Relaxed surfaces of AuTlSb (Pna21)

Miller indices refer to the conventional cell with roughly a = 6.7 Å, b = 14.6 Å, c = 6.6 Å. A slab's termination, or an adsorbate's site, needn't be the most stable one. Unless it was free, the lattice is the bulk crystal's, which may come from another functional.

A (010) slab with H added as an adsorbate (8 Au, 1 H, 8 Sb and 8 Tl atoms), relaxed in RPBE with the first 18 atoms held:
25
Lattice="6.7292 0 0 0 6.7994 0 0 0 28.3517" pbc="T T F"
Tl 2.025 4.705 5.221
Sb 5.705 5.452 6.325
Au 6.717 2.991 7.091
Au 3.341 6.171 7.565
Sb 0.777 0.438 7.822
Tl 4.028 2.428 8.517
Tl 0.941 4.344 9.606
Sb 4.261 6.141 10.306
Au 0.118 0.358 10.66
Au 3.315 3.741 11.343
Sb 2.532 1.122 11.842
Tl 6.046 2.873 12.312
Tl 6.046 6.272 13.539
Sb 2.532 4.521 14.01
Au 3.315 0.341 14.509
Au 0.118 3.758 15.191
Sb 4.261 2.742 15.546
Tl 0.941 0.944 16.246
Tl 4.058 5.996 17.284
Sb 0.856 3.893 17.895
Au 3.469 2.787 18.226
Au 0.058 6.397 18.709
Sb 5.915 2.064 19.483
H 2.884 2.754 19.775
Tl 2.497 0.34 20.393

A (010) slab with H added as an adsorbate (8 Au, 1 H, 8 Sb and 8 Tl atoms), relaxed in RPBE with the first 18 atoms held:
25
Lattice="6.7292 0 0 0 6.7994 0 0 0 28.3517" pbc="T T F"
Tl 2.025 4.705 5.221
Sb 5.705 5.452 6.325
Au 6.717 2.991 7.091
Au 3.341 6.171 7.565
Sb 0.777 0.438 7.822
Tl 4.028 2.428 8.517
Tl 0.941 4.344 9.606
Sb 4.261 6.141 10.306
Au 0.118 0.358 10.66
Au 3.315 3.741 11.343
Sb 2.532 1.122 11.842
Tl 6.046 2.873 12.312
Tl 6.046 6.272 13.539
Sb 2.532 4.521 14.01
Au 3.315 0.341 14.509
Au 0.118 3.758 15.191
Sb 4.261 2.742 15.546
Tl 0.941 0.944 16.246
Tl 3.997 5.785 17.541
Sb 0.829 3.941 17.956
Au 3.328 2.274 18.086
Au 0.004 6.456 18.748
H 2.617 1.298 19.243
Sb 5.81 2.122 19.433
Tl 1.991 2.906 20.966

A (010) slab with H added as an adsorbate (8 Au, 1 H, 8 Sb and 8 Tl atoms), relaxed in RPBE with the first 18 atoms held:
25
Lattice="6.7292 0 0 0 6.7994 0 0 0 28.3517" pbc="T T F"
Tl 2.025 4.705 5.221
Sb 5.705 5.452 6.325
Au 6.717 2.991 7.091
Au 3.341 6.171 7.565
Sb 0.777 0.438 7.822
Tl 4.028 2.428 8.517
Tl 0.941 4.344 9.606
Sb 4.261 6.141 10.306
Au 0.118 0.358 10.66
Au 3.315 3.741 11.343
Sb 2.532 1.122 11.842
Tl 6.046 2.873 12.312
Tl 6.046 6.272 13.539
Sb 2.532 4.521 14.01
Au 3.315 0.341 14.509
Au 0.118 3.758 15.191
Sb 4.261 2.742 15.546
Tl 0.941 0.944 16.246
Tl 4.083 5.871 17.289
Sb 0.765 4.027 18.038
Au 3.239 2.902 18.22
Au 0.055 6.497 18.92
Sb 5.62 2.152 19.349
Tl 2.152 1.247 20.549
H 5.809 2.541 21.044

A (010) slab with OH added as an adsorbate (8 Au, 1 H, 1 O, 8 Sb and 8 Tl atoms), relaxed in RPBE with the first 18 atoms held:
26
Lattice="6.7292 0 0 0 6.7994 0 0 0 28.3517" pbc="T T F"
Tl 2.025 4.705 5.221
Sb 5.705 5.452 6.325
Au 6.717 2.991 7.091
Au 3.341 6.171 7.565
Sb 0.777 0.438 7.822
Tl 4.028 2.428 8.517
Tl 0.941 4.344 9.606
Sb 4.261 6.141 10.306
Au 0.118 0.358 10.66
Au 3.315 3.741 11.343
Sb 2.532 1.122 11.842
Tl 6.046 2.873 12.312
Tl 6.046 6.272 13.539
Sb 2.532 4.521 14.01
Au 3.315 0.341 14.509
Au 0.118 3.758 15.191
Sb 4.261 2.742 15.546
Tl 0.941 0.944 16.246
Sb 0.86 3.849 17.963
Au 3.481 2.847 18.35
Au 6.728 6.39 18.695
Tl 3.59 6.056 18.992
Sb 5.88 2.075 19.513
O 2.956 0.033 21.207
Tl 2.467 2.384 21.407
H 2.206 6.315 21.551

A (010) slab with OH added as an adsorbate (8 Au, 1 H, 1 O, 8 Sb and 8 Tl atoms), relaxed in RPBE with the first 18 atoms held:
26
Lattice="6.7292 0 0 0 6.7994 0 0 0 28.3517" pbc="T T F"
Tl 2.025 4.705 5.221
Sb 5.705 5.452 6.325
Au 6.717 2.991 7.091
Au 3.341 6.171 7.565
Sb 0.777 0.438 7.822
Tl 4.028 2.428 8.517
Tl 0.941 4.344 9.606
Sb 4.261 6.141 10.306
Au 0.118 0.358 10.66
Au 3.315 3.741 11.343
Sb 2.532 1.122 11.842
Tl 6.046 2.873 12.312
Tl 6.046 6.272 13.539
Sb 2.532 4.521 14.01
Au 3.315 0.341 14.509
Au 0.118 3.758 15.191
Sb 4.261 2.742 15.546
Tl 0.941 0.944 16.246
Tl 4.01 5.885 17.294
Sb 0.717 4.063 17.997
Au 3.184 2.898 18.2
Au 6.689 6.545 18.841
Sb 5.609 2.199 19.322
Tl 2.027 1.248 20.672
O 6.319 2.477 21.31
H 6.324 3.433 21.503

A (010) slab (8 Au, 8 Sb and 8 Tl atoms), relaxed in RPBE with the first 18 atoms held:
24
Lattice="6.7292 0 0 0 6.7994 0 0 0 28.3517" pbc="T T F"
Tl 2.025 4.705 5.221
Sb 5.705 5.452 6.325
Au 6.717 2.991 7.091
Au 3.341 6.171 7.565
Sb 0.777 0.438 7.822
Tl 4.028 2.428 8.517
Tl 0.941 4.344 9.606
Sb 4.261 6.141 10.306
Au 0.118 0.358 10.66
Au 3.315 3.741 11.343
Sb 2.532 1.122 11.842
Tl 6.046 2.873 12.312
Tl 6.046 6.272 13.539
Sb 2.532 4.521 14.01
Au 3.315 0.341 14.509
Au 0.118 3.758 15.191
Sb 4.261 2.742 15.546
Tl 0.941 0.944 16.246
Tl 4.047 5.832 17.343
Sb 0.786 3.841 18.032
Au 3.345 2.77 18.292
Au 6.729 6.394 18.77
Sb 5.706 2.054 19.535
Tl 2.019 1.331 20.647
